Relaxed structures from a DFT study of interstitial Au at the extrinsic stacking fault on (111) in Si (Fd-3m)

They can include metastable forms, forms that only their symmetry keeps from distorting, and reference structures, such as a clean host or a free molecule. Many lattices were held, and may come from another functional. Learned potentials proposed many of the starting structures, and made any amorphous part.

A periodic cell with the fault and a point defect at one site (1 Au and 240 Si atoms, charge +1), relaxed in r2SCAN:
241
Lattice="11.54 -6.6626 0 0 13.3252 0 0 0 31.4439" pbc="T T T"
Si 5.771 -3.331 2.337
Si 9.619 -3.331 2.338
Si 0.002 0 2.338
Si 3.848 0 2.338
Si 7.694 0 2.337
Si 1.925 3.331 2.338
Si 5.77 3.331 2.338
Si 9.618 3.332 2.337
Si 0.001 6.663 2.337
Si 3.848 6.663 2.337
Si 7.695 6.663 2.337
Si 1.925 9.995 2.338
Si 7.695 -4.441 3.118
Si 1.925 -1.109 3.12
Si 5.771 -1.11 3.118
Si 9.618 -1.11 3.118
Si 0.002 2.221 3.12
Si 3.848 2.221 3.12
Si 7.694 2.222 3.118
Si 1.925 5.552 3.118
Si 5.772 5.552 3.118
Si 9.618 5.553 3.119
Si 0.002 8.884 3.118
Si 3.848 8.884 3.118
Si 7.695 -4.441 5.47
Si 1.925 -1.11 5.474
Si 5.771 -1.11 5.472
Si 9.617 -1.11 5.47
Si 0.002 2.221 5.474
Si 3.848 2.221 5.473
Si 7.694 2.222 5.47
Si 1.925 5.552 5.472
Si 5.772 5.552 5.471
Si 9.618 5.553 5.472
Si 0.002 8.884 5.47
Si 3.848 8.883 5.47
Si 9.618 1.111 6.249
Si 5.772 7.773 6.249
Si 9.618 -5.551 6.253
Si 3.848 -2.221 6.253
Si 7.694 -2.22 6.252
Si 1.925 1.111 6.257
Si 5.772 1.111 6.253
Si 0.001 4.442 6.253
Si 3.849 4.442 6.253
Si 7.695 4.442 6.252
Si 1.925 7.773 6.252
Si 0.001 11.104 6.253
Si 9.616 -5.551 8.607
Si 7.694 -2.22 8.605
Si 11.539 -2.22 8.606
Si 1.925 1.111 8.612
Si 5.773 1.111 8.606
Si 9.618 1.112 8.6
Si 3.849 4.443 8.606
Si 7.695 4.442 8.606
Si 1.924 7.772 8.605
Si 5.772 7.773 8.6
Si 0.001 11.103 8.606
Si 3.847 11.102 8.606
Si 5.772 -3.333 9.385
Si 9.616 -3.33 9.387
Si 3.851 -0.002 9.386
Si 7.697 0.001 9.385
Si 11.539 0.002 9.384
Si 1.924 3.336 9.386
Si 5.772 3.332 9.388
Si 9.617 3.33 9.386
Si 3.85 6.665 9.384
Si 7.692 6.663 9.386
Si 11.538 6.661 9.386
Si 1.924 9.992 9.387
Si 9.613 -3.33 11.74
Si 3.851 -0.005 11.738
Si 7.702 0.002 11.736
Si 11.534 0.007 11.735
Si 1.922 3.338 11.738
Si 5.774 3.333 11.741
Si 9.614 3.325 11.738
Si 3.853 6.67 11.736
Si 7.686 6.664 11.738
Si 11.535 6.659 11.738
Si 1.923 9.989 11.74
Si 5.773 9.986 11.736
Si 1.923 -1.11 12.51
Si 5.783 -1.117 12.51
Si 9.62 -1.111 12.533
Si 0.001 2.22 12.509
Si 3.844 2.219 12.507
Si 7.692 2.219 12.534
Si 11.538 2.224 12.533
Si 9.607 5.547 12.514
Si 1.924 5.567 12.507
Si 5.767 5.552 12.534
Si 3.848 8.887 12.533
Si 7.695 8.881 12.534
Si 11.504 -4.412 14.877
Si 5.863 -1.158 14.875
Si 9.627 -1.109 14.907
Si 3.883 2.245 14.873
Si 7.692 2.217 14.907
Si 11.532 2.228 14.907
Si 9.544 5.512 14.881
Si 5.765 5.553 14.907
Si 1.927 5.666 14.872
Si 3.854 8.893 14.907
Si 7.695 8.875 14.907
Si 1.928 12.168 14.879
Si 9.597 -3.322 15.713
Si 3.954 -0.071 15.656
Si 7.72 0.006 15.712
Si 11.526 0.019 15.712
Si 5.785 3.34 15.714
Si 9.609 3.317 15.712
Si 1.917 3.472 15.65
Si 11.454 6.611 15.668
Si 3.866 6.684 15.712
Si 7.675 6.665 15.712
Si 1.922 9.971 15.713
Si 5.779 9.976 15.712
Au 1.962 1.153 16.541
Si 9.609 -3.331 18.062
Si 3.884 -0.03 18.1
Si 7.698 -0.004 18.063
Si 11.538 0.006 18.063
Si 5.772 3.331 18.062
Si 9.609 3.326 18.063
Si 1.918 3.38 18.099
Si 11.503 6.639 18.102
Si 3.846 6.669 18.063
Si 7.686 6.658 18.063
Si 1.92 9.985 18.062
Si 5.775 9.988 18.063
Si 7.69 -2.221 18.858
Si 11.514 -2.209 18.863
Si 5.787 1.118 18.861
Si 9.615 1.109 18.856
Si 7.693 4.441 18.857
Si 11.537 4.416 18.863
Si 3.864 4.452 18.861
Si 1.922 7.768 18.858
Si 5.769 7.771 18.856
Si 9.595 7.781 18.862
Si 3.845 11.075 18.863
Si 1.917 1.103 19.018
Si 9.61 -5.548 21.235
Si 7.691 -2.221 21.231
Si 11.531 -2.219 21.236
Si 5.776 1.114 21.234
Si 9.617 1.11 21.23
Si 3.854 4.444 21.235
Si 7.694 4.442 21.231
Si 1.923 7.77 21.231
Si 5.77 7.772 21.23
Si 0.001 11.095 21.235
Si 3.845 11.095 21.236
Si 1.925 1.111 21.367
Si 9.612 -3.33 22.026
Si 3.87 -0.014 22.041
Si 7.696 -0.001 22.021
Si 5.774 3.333 22.025
Si 9.615 3.329 22.022
Si 1.923 3.359 22.041
Si 11.518 6.649 22.04
Si -0.001 6.665 22.022
Si 3.848 6.665 22.021
Si 7.691 6.661 22.022
Si 1.923 9.988 22.026
Si 5.772 9.991 22.022
Si 5.771 -3.333 24.375
Si 9.615 -3.331 24.377
Si 3.855 -0.005 24.39
Si 7.695 -0.001 24.375
Si 1.924 3.34 24.39
Si 5.772 3.331 24.377
Si 9.616 3.33 24.375
Si 0 6.664 24.375
Si 3.847 6.663 24.375
Si 7.692 6.662 24.375
Si 11.533 6.658 24.39
Si 1.923 9.992 24.378
Si 11.539 -4.441 25.158
Si 5.778 -1.115 25.164
Si 9.618 -1.11 25.157
Si 3.849 2.221 25.158
Si 7.694 2.219 25.157
Si 9.61 5.548 25.164
Si 1.924 5.56 25.164
Si 5.769 5.552 25.157
Si -0.001 8.883 25.158
Si 3.848 8.883 25.157
Si 7.693 8.882 25.158
Si 1.924 12.212 25.159
Si 7.694 -4.442 27.511
Si 1.924 -1.111 27.512
Si 5.774 -1.112 27.516
Si 9.618 -1.11 27.511
Si 0 2.221 27.512
Si 3.848 2.221 27.512
Si 7.694 2.22 27.511
Si 1.924 5.556 27.516
Si 5.77 5.552 27.511
Si 9.615 5.55 27.516
Si 0 8.884 27.511
Si 3.848 8.884 27.511
Si 9.617 -5.552 28.293
Si 3.848 -2.221 28.293
Si 7.697 -2.222 28.295
Si 1.924 1.11 28.292
Si 5.771 1.11 28.293
Si 9.618 1.11 28.293
Si 0.001 4.442 28.293
Si 3.847 4.442 28.293
Si 7.692 4.44 28.295
Si 1.924 7.776 28.295
Si 5.771 7.773 28.293
Si 0 11.104 28.293
Si 9.618 -5.552 30.647
Si 3.848 -2.221 30.647
Si 7.696 -2.221 30.648
Si 1.924 1.111 30.646
Si 5.771 1.111 30.647
Si 9.618 1.111 30.647
Si 0.001 4.442 30.647
Si 3.848 4.442 30.647
Si 7.693 4.441 30.648
Si 1.924 7.775 30.648
Si 5.771 7.773 30.647
Si 0.001 11.105 30.647
Si 5.772 -3.331 31.428
Si 9.619 -3.332 31.429
Si 0.001 0 31.428
Si 3.848 0 31.428
Si 7.695 0 31.428
Si 1.925 3.332 31.428
Si 5.77 3.331 31.429
Si 9.618 3.332 31.428
Si 0.001 6.663 31.428
Si 3.848 6.663 31.428
Si 7.695 6.663 31.428
Si 1.925 9.995 31.429

A periodic cell with the fault and a point defect at one site (1 Au and 240 Si atoms, charge +1), relaxed in r2SCAN:
241
Lattice="11.54 -6.6626 0 0 13.3252 0 0 0 31.4439" pbc="T T T"
Si 5.769 -3.331 2.339
Si 9.616 -3.331 2.339
Si 0 0.001 2.341
Si 3.846 0.001 2.34
Si 7.692 0.001 2.341
Si 1.923 3.331 2.34
Si 5.769 3.331 2.34
Si 9.616 3.332 2.339
Si -0.001 6.663 2.339
Si 3.846 6.663 2.341
Si 7.693 6.663 2.339
Si 1.923 9.995 2.339
Si 7.693 -4.441 3.12
Si 1.923 -1.11 3.121
Si 5.769 -1.11 3.121
Si 9.617 -1.11 3.121
Si 0 2.222 3.121
Si 3.846 2.221 3.122
Si 7.692 2.222 3.121
Si 1.923 5.552 3.121
Si 5.77 5.552 3.121
Si 9.616 5.552 3.121
Si 0 8.884 3.12
Si 3.846 8.885 3.121
Si 7.693 -4.441 5.473
Si 1.923 -1.109 5.475
Si 5.769 -1.109 5.474
Si 9.618 -1.111 5.474
Si 0 2.221 5.475
Si 3.846 2.221 5.476
Si 7.692 2.221 5.474
Si 1.923 5.552 5.475
Si 5.769 5.552 5.475
Si 9.615 5.552 5.475
Si 0 8.884 5.473
Si 3.846 8.885 5.474
Si 9.617 -5.552 6.253
Si 3.846 -2.219 6.258
Si 7.693 -2.22 6.253
Si 1.924 1.111 6.257
Si 5.769 1.111 6.257
Si 9.616 1.111 6.253
Si 0.001 4.441 6.258
Si 3.846 4.442 6.257
Si 7.692 4.441 6.258
Si 1.923 7.773 6.253
Si 5.77 7.773 6.253
Si 0 11.105 6.253
Si 9.617 -5.552 8.606
Si 3.847 -2.218 8.613
Si 7.693 -2.22 8.606
Si 1.924 1.111 8.611
Si 5.77 1.111 8.611
Si 9.616 1.11 8.606
Si 0.002 4.441 8.613
Si 3.847 4.442 8.611
Si 7.691 4.441 8.613
Si 1.924 7.773 8.606
Si 5.77 7.773 8.606
Si 0 11.105 8.606
Si 5.771 -3.332 9.387
Si 9.616 -3.332 9.387
Si -0.001 0 9.388
Si 3.847 0.004 9.397
Si 7.694 0 9.388
Si 1.926 3.33 9.397
Si 5.767 3.33 9.397
Si 9.618 3.331 9.387
Si 0 6.664 9.387
Si 3.847 6.664 9.388
Si 7.693 6.664 9.387
Si 1.922 9.994 9.387
Si 5.773 -3.333 11.738
Si 9.614 -3.333 11.738
Si 7.696 -0.002 11.74
Si 9.62 3.33 11.738
Si 0 6.666 11.738
Si 3.847 6.666 11.74
Si 7.694 6.666 11.738
Si 11.537 6.661 11.74
Si 1.921 9.992 11.738
Si 3.847 0.003 11.751
Si 1.926 3.33 11.752
Si 5.768 3.33 11.751
Si 7.693 -4.442 12.533
Si 11.536 -4.442 12.522
Si 5.773 -1.114 12.522
Si 9.622 -1.113 12.521
Si 7.698 2.22 12.522
Si 9.612 5.55 12.522
Si 1.922 5.556 12.522
Si 5.772 5.556 12.522
Si 0 8.883 12.533
Si 3.847 8.889 12.521
Si 1.921 12.211 12.522
Si 3.847 2.221 12.557
Si 7.694 -4.442 14.908
Si 11.527 -4.44 14.892
Si 5.776 -1.123 14.892
Si 9.626 -1.116 14.892
Si 3.847 2.221 14.944
Si 7.707 2.223 14.892
Si 9.608 5.547 14.892
Si 1.916 5.563 14.892
Si 5.779 5.563 14.892
Si 0 8.883 14.908
Si 3.847 8.894 14.892
Si 1.919 12.202 14.892
Si 9.613 -3.329 15.698
Si 3.847 -0.029 15.68
Si 7.701 -0.004 15.657
Si 11.537 0.002 15.698
Si 1.899 3.345 15.681
Si 5.795 3.345 15.68
Si 9.621 3.334 15.697
Si 3.847 6.671 15.657
Si 7.698 6.664 15.697
Si 11.534 6.659 15.657
Si 1.924 9.989 15.698
Si 5.77 9.99 15.698
Si 3.85 -0.173 18.025
Si 7.788 -0.052 17.994
Si 1.775 3.42 18.026
Si 5.919 3.417 18.025
Si 11.449 6.61 17.994
Si 3.849 6.77 17.994
Si 5.781 -3.335 18.051
Si 9.606 -3.339 18.051
Si 9.627 3.325 18.051
Si 0.002 6.673 18.051
Si 7.693 6.675 18.051
Si 1.912 9.988 18.051
Au 3.847 2.22 18.591
Si 7.695 -2.236 18.852
Si 11.459 -2.176 18.907
Si 1.757 1.015 18.889
Si 5.938 1.012 18.887
Si 9.634 1.117 18.852
Si 11.538 4.426 18.853
Si 7.772 4.487 18.906
Si 3.845 4.635 18.887
Si 1.912 7.782 18.853
Si 5.785 7.784 18.853
Si 9.602 7.779 18.853
Si 3.845 11.012 18.907
Si 7.696 -2.222 21.229
Si 9.618 1.109 21.228
Si 11.538 4.441 21.229
Si 1.924 7.775 21.229
Si 5.77 7.775 21.229
Si 9.615 7.772 21.229
Si 11.53 -2.215 21.266
Si 1.89 1.091 21.253
Si 5.803 1.091 21.251
Si 7.704 4.448 21.266
Si 3.847 4.48 21.251
Si 3.847 11.092 21.266
Si 5.78 -3.335 22.029
Si 9.609 -3.337 22.029
Si 3.847 0.001 22.008
Si 7.717 -0.013 22.044
Si 1.924 3.331 22.009
Si 5.77 3.331 22.008
Si 9.625 3.325 22.029
Si 11.517 6.649 22.045
Si 0.002 6.673 22.029
Si 3.847 6.69 22.044
Si 7.692 6.673 22.029
Si 1.915 9.99 22.029
Si 5.774 -3.332 24.381
Si 9.613 -3.334 24.381
Si 3.847 0.002 24.366
Si 7.701 -0.005 24.391
Si 1.925 3.331 24.366
Si 5.768 3.33 24.366
Si 9.62 3.329 24.381
Si 0.001 6.667 24.381
Si 3.847 6.672 24.391
Si 7.692 6.667 24.381
Si 11.532 6.658 24.391
Si 1.919 9.993 24.381
Si 7.693 -4.442 25.168
Si 1.924 -1.11 25.156
Si 5.769 -1.11 25.156
Si 9.623 -1.114 25.166
Si 0.001 2.222 25.156
Si 3.847 2.221 25.152
Si 7.693 2.222 25.156
Si 9.61 5.549 25.166
Si 1.923 5.552 25.156
Si 5.77 5.551 25.156
Si 0 8.883 25.168
Si 3.846 8.891 25.166
Si 7.693 -4.441 27.519
Si 1.924 -1.11 27.511
Si 5.768 -1.11 27.511
Si 9.619 -1.112 27.517
Si 0.001 2.222 27.511
Si 3.846 2.221 27.508
Si 7.691 2.222 27.511
Si 1.923 5.551 27.511
Si 5.77 5.551 27.511
Si 9.613 5.551 27.518
Si -0.001 8.884 27.519
Si 3.846 8.887 27.517
Si 9.618 -5.552 28.295
Si 3.846 -2.218 28.297
Si 7.692 -2.219 28.295
Si 1.924 1.111 28.292
Si 5.769 1.111 28.292
Si 9.615 1.111 28.295
Si 0.002 4.441 28.297
Si 3.846 4.442 28.292
Si 7.691 4.441 28.297
Si 1.924 7.772 28.295
Si 5.769 7.772 28.295
Si 0 11.106 28.295
Si 9.617 -5.552 30.649
Si 7.692 -2.22 30.649
Si 1.923 1.111 30.647
Si 5.769 1.111 30.647
Si 9.615 1.111 30.649
Si 3.846 4.442 30.647
Si 1.923 7.772 30.649
Si 5.769 7.772 30.649
Si 0 11.106 30.649
Si 3.846 -2.219 30.65
Si 0 4.442 30.65
Si 7.692 4.442 30.65
Si 5.769 -3.331 31.43
Si 9.616 -3.331 31.43
Si 0 0.001 31.431
Si 3.846 0.002 31.43
Si 7.692 0.001 31.431
Si 1.924 3.331 31.43
Si 5.769 3.331 31.43
Si 9.616 3.332 31.43
Si -0.001 6.663 31.43
Si 3.846 6.662 31.431
Si 7.693 6.663 31.43
Si 1.923 9.994 31.43

A periodic cell with the fault and a point defect at one site (1 Au and 240 Si atoms, charge +1), relaxed in r2SCAN:
241
Lattice="11.54 -6.6626 0 0 13.3252 0 0 0 31.4439" pbc="T T T"
Au 1.968 1.15 1.521
Si 9.599 -3.323 2.331
Si 7.721 0.006 2.334
Si 11.527 0.02 2.335
Si 5.783 3.338 2.331
Si 9.609 3.317 2.334
Si 3.866 6.685 2.334
Si 7.675 6.664 2.334
Si 1.922 9.972 2.331
Si 5.781 9.976 2.335
Si 3.958 -0.075 2.39
Si 1.916 3.474 2.396
Si 11.452 6.609 2.376
Si 9.628 -1.11 3.136
Si 7.691 2.217 3.135
Si 11.532 2.229 3.136
Si 5.765 5.552 3.135
Si 3.854 8.894 3.136
Si 7.697 8.874 3.136
Si 11.505 -4.413 3.164
Si 5.867 -1.159 3.17
Si 3.882 2.243 3.169
Si 9.543 5.512 3.162
Si 1.928 5.668 3.172
Si 1.929 12.168 3.163
Si 7.693 -4.443 5.491
Si 5.782 -1.116 5.517
Si 9.618 -1.109 5.491
Si -0.001 2.221 5.514
Si 3.846 2.22 5.517
Si 7.695 2.221 5.491
Si 9.61 5.549 5.511
Si 1.925 5.566 5.518
Si 5.771 5.553 5.491
Si -0.001 8.884 5.491
Si 3.849 8.883 5.491
Si 1.924 12.212 5.513
Si 7.705 -2.227 6.288
Si 1.922 1.109 6.285
Si 5.777 1.11 6.284
Si 9.617 1.111 6.277
Si -0.001 4.447 6.283
Si 3.85 4.447 6.283
Si 7.686 4.437 6.285
Si 11.537 4.437 6.283
Si 1.924 7.787 6.29
Si 5.771 7.773 6.277
Si 9.612 7.773 6.283
Si 3.851 11.1 6.283
Si 9.616 -5.553 8.637
Si 3.85 -2.222 8.637
Si 7.699 -2.223 8.64
Si 1.924 1.11 8.639
Si 5.773 1.11 8.637
Si 9.618 1.111 8.632
Si 0.002 4.444 8.637
Si 3.848 4.444 8.637
Si 7.692 4.441 8.638
Si 1.924 7.779 8.641
Si 5.771 7.773 8.632
Si 0 11.104 8.637
Si 5.773 -3.333 9.417
Si 9.621 -3.332 9.42
Si -0.001 -0.001 9.417
Si 3.849 0 9.416
Si 7.696 0 9.417
Si 1.925 3.333 9.416
Si 5.77 3.331 9.419
Si 9.616 3.33 9.417
Si 0.001 6.665 9.417
Si 3.848 6.665 9.417
Si 7.693 6.662 9.417
Si 1.925 9.998 9.421
Si 5.771 -3.331 11.768
Si 9.619 -3.331 11.77
Si 0.001 0 11.768
Si 3.848 0 11.768
Si 7.695 0 11.768
Si 1.924 3.332 11.768
Si 5.77 3.331 11.77
Si 9.617 3.331 11.768
Si 0.001 6.663 11.768
Si 3.848 6.663 11.769
Si 7.694 6.663 11.768
Si 1.924 9.996 11.771
Si 7.694 -4.441 12.553
Si 1.924 -1.109 12.554
Si 5.771 -1.11 12.552
Si 9.618 -1.11 12.553
Si 0.002 2.221 12.553
Si 3.848 2.221 12.553
Si 7.694 2.221 12.553
Si 1.924 5.553 12.552
Si 5.771 5.553 12.553
Si 9.617 5.553 12.552
Si 0.001 8.884 12.553
Si 3.848 8.884 12.553
Si 7.694 -4.441 14.924
Si 1.924 -1.109 14.925
Si 5.771 -1.11 14.924
Si 9.617 -1.109 14.925
Si 0.001 2.222 14.925
Si 3.847 2.222 14.925
Si 7.694 2.222 14.924
Si 1.924 5.553 14.924
Si 5.771 5.553 14.925
Si 9.618 5.553 14.924
Si 0.001 8.884 14.925
Si 3.848 8.884 14.925
Si 5.771 -3.331 15.708
Si 9.617 -3.33 15.709
Si 0.001 0.001 15.709
Si 3.847 0.001 15.709
Si 7.694 0.001 15.708
Si 1.924 3.332 15.709
Si 5.771 3.332 15.709
Si 9.617 3.332 15.708
Si 0 6.663 15.708
Si 3.847 6.663 15.708
Si 7.694 6.664 15.708
Si 1.924 9.995 15.709
Si 5.77 -3.33 18.058
Si 9.617 -3.33 18.058
Si 0 0.001 18.059
Si 3.847 0.001 18.059
Si 7.694 0.002 18.058
Si 1.924 3.333 18.059
Si 5.771 3.333 18.058
Si 9.617 3.332 18.058
Si 0 6.664 18.058
Si 3.847 6.664 18.058
Si 7.694 6.664 18.058
Si 1.924 9.995 18.058
Si 9.617 -5.551 18.842
Si 3.847 -2.22 18.842
Si 7.693 -2.219 18.841
Si 1.924 1.112 18.843
Si 5.771 1.112 18.842
Si 9.617 1.112 18.842
Si 0 4.443 18.842
Si 3.847 4.443 18.842
Si 7.694 4.444 18.841
Si 1.924 7.773 18.841
Si 5.77 7.774 18.843
Si 0 11.105 18.842
Si 9.615 -5.551 21.214
Si 3.847 -2.22 21.213
Si 7.691 -2.219 21.212
Si 1.923 1.112 21.215
Si 5.77 1.112 21.213
Si 9.616 1.112 21.215
Si -0.001 4.443 21.213
Si 3.847 4.443 21.213
Si 7.695 4.444 21.212
Si 1.923 7.772 21.212
Si 5.77 7.774 21.215
Si -0.001 11.105 21.214
Si 5.77 -3.33 22
Si 9.614 -3.329 21.995
Si -0.001 0.001 21.998
Si 3.847 0.001 21.998
Si 7.693 0.002 22
Si 1.923 3.334 21.998
Si 5.772 3.334 21.994
Si 9.617 3.333 22
Si 0 6.664 22
Si 3.846 6.663 22
Si 7.693 6.664 22
Si 1.923 9.993 21.995
Si 9.609 -3.327 24.344
Si 3.848 -0.001 24.349
Si 1.922 3.334 24.349
Si 5.775 3.336 24.344
Si 11.537 6.662 24.35
Si 1.922 9.987 24.345
Si 5.768 -3.331 24.352
Si 7.692 0.001 24.352
Si 11.539 0 24.351
Si 9.616 3.332 24.352
Si 3.846 6.662 24.352
Si 7.692 6.664 24.352
Si 7.691 -4.441 25.133
Si 11.533 -4.437 25.118
Si 5.77 -1.11 25.135
Si 9.615 -1.109 25.133
Si 3.852 2.225 25.118
Si 7.693 2.222 25.134
Si 1.922 5.554 25.135
Si 5.77 5.553 25.134
Si 9.615 5.552 25.135
Si -0.001 8.883 25.133
Si 3.846 8.882 25.133
Si 1.922 12.208 25.118
Si 7.689 -4.44 27.487
Si 11.517 -4.429 27.469
Si 5.771 -1.112 27.49
Si 9.612 -1.108 27.487
Si 3.868 2.234 27.468
Si 7.695 2.222 27.488
Si 11.538 2.217 27.487
Si 1.921 5.555 27.49
Si 5.771 5.554 27.488
Si 9.612 5.55 27.489
Si 3.846 8.879 27.487
Si 1.922 12.191 27.47
Si 1.924 1.112 28.153
Si 7.693 -2.222 28.275
Si 11.536 -2.215 28.271
Si 5.774 1.108 28.272
Si 9.616 1.111 28.276
Si 3.847 4.447 28.272
Si 7.69 4.44 28.276
Si 11.534 4.437 28.27
Si 1.922 7.774 28.275
Si 5.769 7.773 28.276
Si 9.609 7.771 28.271
Si 3.849 11.099 28.27
Si 1.914 1.102 30.483
Si 7.688 -2.221 30.63
Si 11.513 -2.21 30.626
Si 5.785 1.119 30.628
Si 9.614 1.109 30.631
Si 7.692 4.441 30.631
Si 11.537 4.415 30.625
Si 3.863 4.45 30.628
Si 1.921 7.768 30.63
Si 5.768 7.771 30.632
Si 9.593 7.782 30.625
Si 3.843 11.074 30.625
Si 9.607 -3.331 31.423
Si 3.884 -0.032 31.388
Si 7.697 -0.004 31.422
Si 11.537 0.006 31.423
Si 5.772 3.332 31.423
Si 9.609 3.326 31.422
Si 1.916 3.381 31.39
Si 11.5 6.638 31.385
Si 3.846 6.667 31.422
Si 7.685 6.658 31.422
Si 1.92 9.984 31.423
Si 5.774 9.988 31.423
